Relaxed structures: Mo(110) on LiCl(001) (rock salt structure)

The metal film is strained to fit the substrate, and the learned potential PET-MAD placed it. DFT then relaxed the substrate's upper half and the film's two nearest planes, with the rest of the film rigid.

The substrate's slab alone (28 Cl and 28 Li atoms), relaxed in r2SCAN+rVV10:
56
Lattice="3.592 7.184 0 -10.776 3.592 0 0 0 28.2068" pbc="T T F"
Cl -1.797 1.793 5.5
Cl -8.981 5.385 5.5
Cl -5.389 5.385 5.5
Cl -1.797 5.385 5.5
Cl 1.795 5.385 5.5
Cl -5.389 8.977 5.5
Cl -1.797 8.977 5.5
Li -7.186 3.589 5.667
Li -3.594 3.589 5.667
Li -0.002 3.589 5.667
Li -7.186 7.181 5.667
Li -3.594 7.181 5.667
Li -0.002 7.181 5.667
Li 3.59 7.181 5.667
Cl 0 0 8.105
Li -5.388 1.796 8.105
Li -1.796 1.796 8.105
Cl -7.184 3.592 8.105
Cl -3.592 3.592 8.105
Cl 0 3.592 8.105
Li -8.98 5.388 8.105
Li -5.388 5.388 8.105
Li -1.796 5.388 8.105
Li 1.796 5.388 8.105
Cl -7.184 7.184 8.105
Cl -3.592 7.184 8.105
Cl 0 7.184 8.105
Li -5.388 8.98 8.105
Cl -1.801 1.793 10.638
Cl -8.985 5.385 10.638
Cl -5.393 5.385 10.638
Cl -1.801 5.385 10.638
Cl 1.791 5.385 10.638
Cl -5.393 8.976 10.638
Cl -1.802 8.976 10.638
Li -7.19 3.588 10.696
Li -3.598 3.588 10.696
Li -0.006 3.588 10.696
Li -7.19 7.18 10.696
Li -3.598 7.18 10.696
Li -0.006 7.18 10.696
Li 3.586 7.18 10.696
Li -1.8 1.793 13.073
Li -8.983 5.385 13.073
Li -5.391 5.385 13.073
Li -1.799 5.385 13.073
Li 1.793 5.385 13.073
Li -5.391 8.977 13.073
Li -1.799 8.977 13.073
Cl -7.191 3.588 13.239
Cl -3.599 3.588 13.239
Cl -0.007 3.588 13.239
Cl -7.191 7.18 13.239
Cl -3.599 7.18 13.239
Cl -0.007 7.18 13.239
Cl 3.585 7.18 13.239

The strained film alone (52 Mo atoms), relaxed in r2SCAN+rVV10:
52
Lattice="3.592 7.184 0 -10.776 3.592 0 0 0 28.2068" pbc="T T F"
Mo -1.629 1.654 15.64
Mo -6.05 2.482 15.64
Mo 0.858 2.759 15.64
Mo -3.563 3.588 15.64
Mo -7.984 4.417 15.64
Mo -1.076 4.693 15.64
Mo -5.497 5.522 15.64
Mo 1.41 5.798 15.64
Mo -3.011 6.627 15.64
Mo -7.431 7.456 15.64
Mo -0.524 7.732 15.64
Mo -4.945 8.561 15.64
Mo -6.879 10.495 15.64
Mo 0.58 1.238 17.768
Mo -3.841 2.066 17.768
Mo -8.261 2.895 17.768
Mo -1.354 3.172 17.768
Mo -5.775 4.001 17.768
Mo 1.133 4.277 17.768
Mo -3.288 5.106 17.768
Mo -7.709 5.935 17.768
Mo -0.801 6.211 17.768
Mo -5.222 7.04 17.768
Mo 1.686 7.316 17.768
Mo -2.735 8.145 17.768
Mo -7.156 8.974 17.768
Mo -1.629 1.653 19.992
Mo -6.05 2.482 19.992
Mo 0.858 2.758 19.992
Mo -3.563 3.587 19.992
Mo -7.984 4.416 19.992
Mo -1.076 4.692 19.992
Mo -5.497 5.521 19.992
Mo 1.41 5.797 19.992
Mo -3.011 6.626 19.992
Mo -7.431 7.455 19.992
Mo -0.524 7.732 19.992
Mo -4.945 8.56 19.992
Mo -6.879 10.495 19.992
Mo 0.581 1.238 22.215
Mo -3.839 2.067 22.215
Mo -8.26 2.896 22.215
Mo -1.353 3.172 22.215
Mo -5.774 4.001 22.215
Mo 1.134 4.278 22.215
Mo -3.287 5.107 22.215
Mo -7.708 5.936 22.215
Mo -0.8 6.212 22.215
Mo -5.221 7.041 22.215
Mo 1.687 7.317 22.215
Mo -2.734 8.146 22.215
Mo -7.155 8.975 22.215
